Relaxed structures: Fm-3m CsF(100) on Pm-3m BaZrO3(100)

1 cell of CsF(100) on 1 of BaZrO3(100), with [01-1] along [010]; the film is strained by −0.3% and −0.3% in the plane and +0.4% along its normal. The learned potential PET-MAD placed the film on the substrate, for up to three pairs of terminations. DFT then relaxed up to 6 Å on each side of the interface, with the rest of the substrate held and the rest of the film rigid, and the same atoms of each slab alone.

The interface (5 Ba, 7 Cs, 7 F, 15 O and 5 Zr atoms), relaxed in r2SCAN+rVV10:
39
Lattice="4.1947 0 0 0 4.1947 0 0 0 53.76" pbc="T T F"
O 2.089 2.092 7.29
Ba 0.007 0.002 7.44
Zr 2.098 2.097 9.332
O 4.193 2.091 9.357
O 2.095 4.192 9.357
O 2.097 2.096 11.482
Ba 0 4.194 11.505
O 2.097 0 13.572
O 0 2.097 13.572
Zr 2.097 2.097 13.572
Ba 0 0 15.669
O 2.097 2.097 15.669
O 2.097 0 17.767
O 0 2.097 17.767
Zr 2.097 2.097 17.767
Ba 0 0 19.864
O 2.097 2.097 19.864
O 2.098 0 21.954
O 0.001 2.097 21.954
Zr 2.098 2.098 21.951
Ba 0 0.002 24.089
O 2.099 2.099 24.061
O 2.099 0.002 26.107
O 0.002 2.099 26.106
Zr 2.098 2.099 26.099
F 2.1 2.101 28.295
Cs 0.003 0.003 28.44
Cs 2.112 2.109 31.435
F 0.015 0.014 31.501
Cs 0.005 0.028 34.437
F 2.103 2.126 34.437
F 0.005 0.028 37.424
Cs 2.103 2.126 37.424
Cs 0.005 0.028 40.412
F 2.103 2.126 40.412
Cs 2.11 2.134 43.406
F 0.004 0.036 43.476
F 2.098 2.126 46.315
Cs 0.003 0.03 46.427

The strained slab of Fm-3m CsF(100) alone (7 Cs and 7 F atoms), relaxed in r2SCAN+rVV10:
14
Lattice="4.1947 0 0 0 4.1947 0 0 0 32" pbc="T T F"
Cs 0.001 0.018 6.988
F 2.096 2.116 7.105
F 0.003 0.03 9.946
Cs 2.103 2.124 10.027
Cs 0.005 0.035 13.022
F 2.103 2.132 13.022
F 0.005 0.035 16.009
Cs 2.103 2.132 16.009
Cs 0.005 0.035 18.996
F 2.103 2.132 18.996
Cs 2.11 2.14 21.991
F 0.004 0.043 22.061
F 2.098 2.133 24.899
Cs 0.003 0.036 25.012

The interface (5 Ba, 7 Cs, 7 F, 15 O and 5 Zr atoms), relaxed in r2SCAN+rVV10:
39
Lattice="4.1947 0 0 0 4.1947 0 0 0 53.76" pbc="T T F"
O 0.002 2.095 7.061
Zr 2.095 2.093 7.088
O 2.101 4.192 7.062
Ba 4.193 4.192 8.996
O 2.1 2.096 9.071
O 0.001 2.095 11.182
Zr 2.095 2.096 11.191
O 2.1 4.194 11.183
Ba 0 0 13.266
O 2.097 2.097 13.266
O 2.097 0 15.363
O 0 2.097 15.363
Zr 2.097 2.097 15.363
Ba 0 0 17.461
O 2.097 2.097 17.461
O 2.097 0 19.558
O 0 2.097 19.558
Zr 2.097 2.097 19.558
Ba 0 0 21.629
O 2.098 2.097 21.652
O 0.001 2.095 23.761
Zr 2.1 2.098 23.786
O 2.099 4.194 23.761
Ba 0.006 0.002 25.709
O 2.095 2.095 25.848
F 0.005 4.194 28.436
Cs 2.103 2.093 28.694
Cs 0.044 0.005 31.641
F 2.143 2.106 31.727
Cs 2.136 2.075 34.66
F 0.039 4.173 34.66
F 2.136 2.075 37.647
Cs 0.039 4.173 37.647
Cs 2.136 2.075 40.634
F 0.039 4.173 40.634
Cs 0.046 4.181 43.629
F 2.135 2.084 43.699
F 0.034 4.173 46.537
Cs 2.134 2.077 46.65
